Relaxed structures: PoSbBr

In PoSbBr, one Po atom in 9 was replaced by Sc, Ta or Bi. All runs used one cell of 27 atoms, in which the atoms and the lattice relaxed.

PoSbBr (P3m1), relaxed in r2SCAN+D3(BJ):
{"group": "P3m1", "cell": {"a": 4.256, "c": 6.59}, "sites": [["Br", "1c", "2/3", "1/3", 0.2875], ["Po", "1b", "1/3", "2/3", 0.7334], ["Sb", "1a", 0, 0, 0.0015]]}

PoSbBr (P3m1), relaxed in rVV10:
{"group": "P3m1", "cell": {"a": 4.343, "c": 6.485}, "sites": [["Br", "1c", "2/3", "1/3", 0.2984], ["Po", "1b", "1/3", "2/3", 0.7246], ["Sb", "1a", 0, 0, 0.9996]]}

Sc substituting for Po in PoSbBr (P3m1), 1 in 9, spin-polarized, relaxed in r2SCAN+D3(BJ):
{"group": "R3m", "cell": {"a": 12.731, "c": 19.827}, "sites": [["Br", "9b", 0.1957, 0.0979, 0.0882], ["Br", "9b", 0.2214, 0.1107, 0.7981], ["Br", "9b", 0.2214, 0.1107, 0.4608], ["Po", "3a", 0, 0, 0.3149], ["Po", "3a", 0, 0, 0.6447], ["Po", "18c", 0.0013, 0.339, 0.9785], ["Sb", "9b", 0.1044, 0.2087, 0.9016], ["Sb", "9b", 0.1105, 0.5553, 0.2211], ["Sb", "9b", 0.1109, 0.2217, 0.2251], ["Sc", "3a", 0, 0, 0.0173]]}

Sc substituting for Po in PoSbBr (P3m1), 1 in 9, spin-polarized, relaxed in rVV10:
{"group": "R3m", "cell": {"a": 13.015, "c": 19.391}, "sites": [["Br", "9b", 0.1942, 0.0971, 0.0947], ["Br", "9b", 0.2204, 0.1102, 0.4552], ["Br", "9b", 0.2205, 0.1102, 0.7921], ["Po", "3a", 0, 0, 0.3145], ["Po", "3a", 0, 0, 0.6466], ["Po", "18c", 0.0005, 0.337, 0.9808], ["Sb", "9b", 0.1027, 0.2055, 0.9018], ["Sb", "9b", 0.109, 0.5545, 0.8909], ["Sb", "9b", 0.1105, 0.5553, 0.2208], ["Sc", "3a", 0, 0, 0.0203]]}

Ta substituting for Po in PoSbBr (P3m1), 1 in 9, spin-polarized, relaxed in r2SCAN+D3(BJ):
{"group": "R3m", "cell": {"a": 12.702, "c": 19.827}, "sites": [["Br", "9b", 0.1895, 0.0947, 0.0855], ["Br", "9b", 0.2171, 0.4343, 0.4618], ["Br", "9b", 0.2215, 0.443, 0.1271], ["Po", "3a", 0, 0, 0.3173], ["Po", "3a", 0, 0, 0.6446], ["Po", "18c", 0.0064, 0.334, 0.3122], ["Sb", "9b", 0.0989, 0.1978, 0.9087], ["Sb", "9b", 0.1099, 0.5549, 0.219], ["Sb", "9b", 0.1103, 0.2207, 0.2265], ["Ta", "3a", 0, 0, 0.0117]]}

Ta substituting for Po in PoSbBr (P3m1), 1 in 9, spin-polarized, relaxed in rVV10:
{"group": "R3m", "cell": {"a": 13.015, "c": 19.394}, "sites": [["Br", "9b", 0.188, 0.094, 0.0918], ["Br", "9b", 0.219, 0.4381, 0.4554], ["Br", "9b", 0.2213, 0.4427, 0.1216], ["Po", "3a", 0, 0, 0.3175], ["Po", "3a", 0, 0, 0.6455], ["Po", "18c", 0.0045, 0.3346, 0.3142], ["Sb", "9b", 0.0966, 0.1932, 0.9082], ["Sb", "9b", 0.11, 0.555, 0.2195], ["Sb", "9b", 0.1102, 0.5551, 0.8933], ["Ta", "3a", 0, 0, 0.0151]]}

Bi substituting for Po in PoSbBr (P3m1), 1 in 9, relaxed in r2SCAN+D3(BJ):
{"group": "R3m", "cell": {"a": 12.716, "c": 19.61}, "sites": [["Bi", "3a", 0, 0, 0.9887], ["Br", "9b", 0.2146, 0.1073, 0.1199], ["Br", "9b", 0.2204, 0.4407, 0.4577], ["Br", "9b", 0.2218, 0.1109, 0.4578], ["Po", "3a", 0, 0, 0.3103], ["Po", "3a", 0, 0, 0.6451], ["Po", "18c", 0, 0.3346, 0.9786], ["Sb", "9b", 0.108, 0.216, 0.8954], ["Sb", "9b", 0.1099, 0.5549, 0.2211], ["Sb", "9b", 0.1108, 0.2217, 0.2204]]}

Bi substituting for Po in PoSbBr (P3m1), 1 in 9, relaxed in rVV10:
{"group": "R3m", "cell": {"a": 12.986, "c": 19.407}, "sites": [["Bi", "3a", 0, 0, 0.9894], ["Br", "9b", 0.2155, 0.1077, 0.1172], ["Br", "9b", 0.2206, 0.4411, 0.4543], ["Br", "9b", 0.2217, 0.1109, 0.4553], ["Po", "3a", 0, 0, 0.3133], ["Po", "3a", 0, 0, 0.6474], ["Po", "18c", 0.0002, 0.3342, 0.9812], ["Sb", "9b", 0.1089, 0.2178, 0.8946], ["Sb", "9b", 0.1101, 0.5551, 0.2218], ["Sb", "9b", 0.1111, 0.2222, 0.2219]]}
